Relaxed structures from a DFT study of the etch step *HfCl + *O + HCl(g) → *HfCl-Cl + *O-H (HCl splitting its H-Cl bond; once the site has reacted with 1 HCl) on bare amorphous HfO2

They can include metastable forms and reference structures, such as a clean host or a free molecule. Learned potentials proposed many of the starting structures, and made any amorphous part.

A slab (Cl2H8Hf28O59), relaxed in r2SCAN+rVV10 with the first 49 atoms held:
97
Lattice="11.0452 0 0 -0.3012 10.8186 0 0 0 27.5" pbc="T T F"
H 3.936 6.808 6
O 4.147 7.473 6.655
H 0.503 1.544 7.021
H 2.618 3.776 7.005
O 1.034 0.885 7.479
O 1.971 3.436 7.627
H 6.892 8.544 7.691
O 1.544 9.102 7.869
O 9.528 8.735 8.066
Hf 3.057 7.979 8.209
H 4.377 10.627 8.22
O 2.018 6.307 8.3
O 4.565 9.685 8.312
O 6.901 8.257 8.61
Hf -0.088 9.996 8.559
O 10.165 4.413 8.75
Hf 2.333 1.742 8.914
O 4.261 1.958 8.916
Hf 1.026 4.792 8.981
H 6.879 6.044 8.958
O 9.872 0.572 9.287
O 6.962 5.309 9.578
O 7.571 2.533 9.751
Hf 8.725 8.243 9.782
O 1.72 0.124 9.932
Hf 5.617 9.168 10.042
O 1.548 3.061 10.13
Hf 8.717 4.309 10.109
O 3.958 7.954 10.117
Hf 5.618 2.347 10.356
O 9.403 6.454 10.389
O 10.53 9.066 10.431
O 5.564 0.263 10.567
Hf 8.797 1.012 10.78
O 7.66 9.826 10.836
O 0.983 5.385 10.872
O 5.046 4.194 10.951
O 6.887 7.56 10.973
O 9.74 2.813 11.215
Hf 6.206 5.764 11.69
O 1.466 8.172 11.661
Hf 0.733 10.249 11.7
Hf -0.152 6.857 11.828
Hf 0.517 3.438 11.92
O 7.726 4.499 11.956
O 4.279 2.079 12.061
O 6.846 1.814 12.203
Hf 3.387 7.977 12.179
O 5.192 9.052 12.168
O 9.936 0.146 12.274
O 4.13 6.111 12.347
O 0.962 1.485 12.351
O 2.835 10.198 12.496
Hf 5.137 0.273 12.618
O 10.305 5.04 12.593
Hf 3.959 3.938 12.757
Hf 7.386 8.725 12.753
O 9.41 8.064 12.853
O 2.012 4.101 13.201
O 6.756 6.9 13.419
O 6.666 10.427 13.613
Hf 7.416 3.094 13.67
O 5.705 4.451 13.686
O 0.483 9.868 13.739
O 0.506 6.84 13.873
Hf 10.716 1.006 13.987
O 10.936 3.091 14.233
O 3.079 8.167 14.235
O 8.718 1.628 14.352
O 4.442 0.365 14.475
Hf 10.369 5.114 14.566
O 8.377 4.7 14.67
O 3.735 3.033 14.761
Hf 10.272 8.559 14.79
Hf 2.342 10.168 14.863
O 1.522 1.16 15.006
O 7.954 8.667 14.954
Hf 1.808 3.167 15.189
Hf 7.614 6.55 15.19
O 6.285 2.538 15.257
Hf 2.013 6.821 15.292
Hf 7.666 10.776 15.303
O 9.701 10.432 15.415
O 9.606 6.761 15.621
O 0.962 5.031 15.72
O 3.572 5.588 15.694
Hf 5.112 4.351 15.774
O 1.044 8.48 15.911
Hf 4.924 1.097 16.267
O 6.363 5.764 16.4
O 6.55 0.087 16.637
O 3.119 10.689 16.632
O 4.753 2.963 17.345
H 10.469 1.891 17.633
Cl 1.678 2.799 17.637
Cl 9.17 1.825 17.655
H 3.948 3.074 17.878

A slab (Cl2H8Hf28O59), relaxed in r2SCAN+rVV10 with the first 49 atoms held:
97
Lattice="11.0452 0 0 -0.3012 10.8186 0 0 0 27.5" pbc="T T F"
H 3.936 6.808 6
O 4.147 7.473 6.655
H 0.503 1.544 7.021
H 2.618 3.776 7.005
O 1.034 0.885 7.479
O 1.971 3.436 7.627
H 6.892 8.544 7.691
O 1.544 9.102 7.869
O 9.528 8.735 8.066
Hf 3.057 7.979 8.209
H 4.377 10.627 8.22
O 2.018 6.307 8.3
O 4.565 9.685 8.312
O 6.901 8.257 8.61
Hf -0.088 9.996 8.559
O 10.165 4.413 8.75
Hf 2.333 1.742 8.914
O 4.261 1.958 8.916
Hf 1.026 4.792 8.981
H 6.879 6.044 8.958
O 9.872 0.572 9.287
O 6.962 5.309 9.578
O 7.571 2.533 9.751
Hf 8.725 8.243 9.782
O 1.72 0.124 9.932
Hf 5.617 9.168 10.042
O 1.548 3.061 10.13
Hf 8.717 4.309 10.109
O 3.958 7.954 10.117
Hf 5.618 2.347 10.356
O 9.403 6.454 10.389
O 10.53 9.066 10.431
O 5.564 0.263 10.567
Hf 8.797 1.012 10.78
O 7.66 9.826 10.836
O 0.983 5.385 10.872
O 5.046 4.194 10.951
O 6.887 7.56 10.973
O 9.74 2.813 11.215
Hf 6.206 5.764 11.69
O 1.466 8.172 11.661
Hf 0.733 10.249 11.7
Hf -0.152 6.857 11.828
Hf 0.517 3.438 11.92
O 7.726 4.499 11.956
O 4.279 2.079 12.061
O 6.846 1.814 12.203
Hf 3.387 7.977 12.179
O 5.192 9.052 12.168
O 9.917 0.151 12.292
O 4.124 6.111 12.346
O 0.955 1.477 12.351
O 2.835 10.207 12.498
Hf 5.124 0.27 12.613
O 10.325 5.043 12.618
Hf 7.388 8.721 12.742
Hf 3.963 3.939 12.755
O 9.412 8.063 12.851
O 2.023 4.082 13.191
O 6.738 6.908 13.417
O 6.662 10.425 13.589
Hf 7.421 3.101 13.661
O 5.71 4.458 13.681
O 0.482 9.873 13.741
O 0.511 6.852 13.883
Hf 10.718 1.008 13.999
O 10.949 3.087 14.228
O 3.092 8.189 14.229
O 8.719 1.637 14.393
O 4.457 0.394 14.478
O 8.374 4.732 14.601
Hf 10.387 5.105 14.602
O 3.747 3.058 14.778
Hf 10.286 8.563 14.793
O 7.956 8.665 14.938
Hf 2.358 10.18 14.872
O 1.53 1.15 15.011
Hf 1.819 3.152 15.196
Hf 7.63 6.55 15.173
O 6.307 2.567 15.264
Hf 2.038 6.84 15.295
Hf 7.658 10.752 15.268
O 9.694 10.438 15.437
O 9.61 6.767 15.621
O 1.03 5.04 15.695
O 3.644 5.674 15.705
Hf 5.122 4.371 15.775
O 1.06 8.496 15.912
Hf 4.949 1.121 16.274
O 6.47 5.688 16.432
O 6.596 0.127 16.64
O 3.157 10.693 16.634
H 8.293 3.979 17.051
Cl 9.535 3.754 17.322
O 4.818 2.985 17.355
Cl 1.827 2.858 17.631
H 3.992 3.092 17.862

A slab (Cl2H8Hf28O59), relaxed in r2SCAN+rVV10 with the first 49 atoms held:
97
Lattice="11.0452 0 0 -0.3012 10.8186 0 0 0 27.5" pbc="T T F"
H 3.936 6.808 6
O 4.147 7.473 6.655
H 0.503 1.544 7.021
H 2.618 3.776 7.005
O 1.034 0.885 7.479
O 1.971 3.436 7.627
H 6.892 8.544 7.691
O 1.544 9.102 7.869
O 9.528 8.735 8.066
Hf 3.057 7.979 8.209
H 4.377 10.627 8.22
O 2.018 6.307 8.3
O 4.565 9.685 8.312
O 6.901 8.257 8.61
Hf -0.088 9.996 8.559
O 10.165 4.413 8.75
Hf 2.333 1.742 8.914
O 4.261 1.958 8.916
Hf 1.026 4.792 8.981
H 6.879 6.044 8.958
O 9.872 0.572 9.287
O 6.962 5.309 9.578
O 7.571 2.533 9.751
Hf 8.725 8.243 9.782
O 1.72 0.124 9.932
Hf 5.617 9.168 10.042
O 1.548 3.061 10.13
Hf 8.717 4.309 10.109
O 3.958 7.954 10.117
Hf 5.618 2.347 10.356
O 9.403 6.454 10.389
O 10.53 9.066 10.431
O 5.564 0.263 10.567
Hf 8.797 1.012 10.78
O 7.66 9.826 10.836
O 0.983 5.385 10.872
O 5.046 4.194 10.951
O 6.887 7.56 10.973
O 9.74 2.813 11.215
Hf 6.206 5.764 11.69
O 1.466 8.172 11.661
Hf 0.733 10.249 11.7
Hf -0.152 6.857 11.828
Hf 0.517 3.438 11.92
O 7.726 4.499 11.956
O 4.279 2.079 12.061
O 6.846 1.814 12.203
Hf 3.387 7.977 12.179
O 5.192 9.052 12.168
O 9.922 0.152 12.29
O 0.961 1.478 12.349
O 4.126 6.112 12.344
O 2.834 10.205 12.494
Hf 5.122 0.27 12.613
O 10.325 5.045 12.626
Hf 7.388 8.723 12.742
Hf 3.97 3.94 12.752
O 9.415 8.069 12.849
O 2.03 4.086 13.19
O 6.74 6.911 13.414
O 6.664 10.429 13.587
Hf 7.422 3.099 13.661
O 5.712 4.459 13.677
O 0.485 9.879 13.746
O 0.506 6.852 13.887
Hf 10.721 1.01 13.997
O 10.958 3.088 14.203
O 3.093 8.185 14.232
O 8.724 1.64 14.387
O 4.459 0.366 14.482
O 8.353 4.739 14.607
Hf 10.366 5.098 14.616
O 3.755 3.038 14.764
Hf 10.281 8.563 14.791
O 7.959 8.672 14.933
Hf 2.352 10.179 14.882
O 1.531 1.164 15.018
O 6.293 2.555 15.25
Hf 1.83 3.169 15.161
Hf 7.619 6.559 15.178
Hf 2.03 6.837 15.285
Hf 7.659 10.758 15.266
O 9.695 10.442 15.439
O 9.607 6.774 15.625
O 1.021 5.033 15.696
O 3.61 5.624 15.676
Hf 5.131 4.372 15.768
O 1.064 8.498 15.913
Hf 4.953 1.12 16.265
O 6.391 5.768 16.407
O 6.594 0.122 16.638
O 3.142 10.717 16.642
Cl 9.619 3.734 17.2
O 4.801 2.984 17.346
H 10.862 3.473 17.585
Cl 1.774 2.863 17.656
H 4.015 3.107 17.902
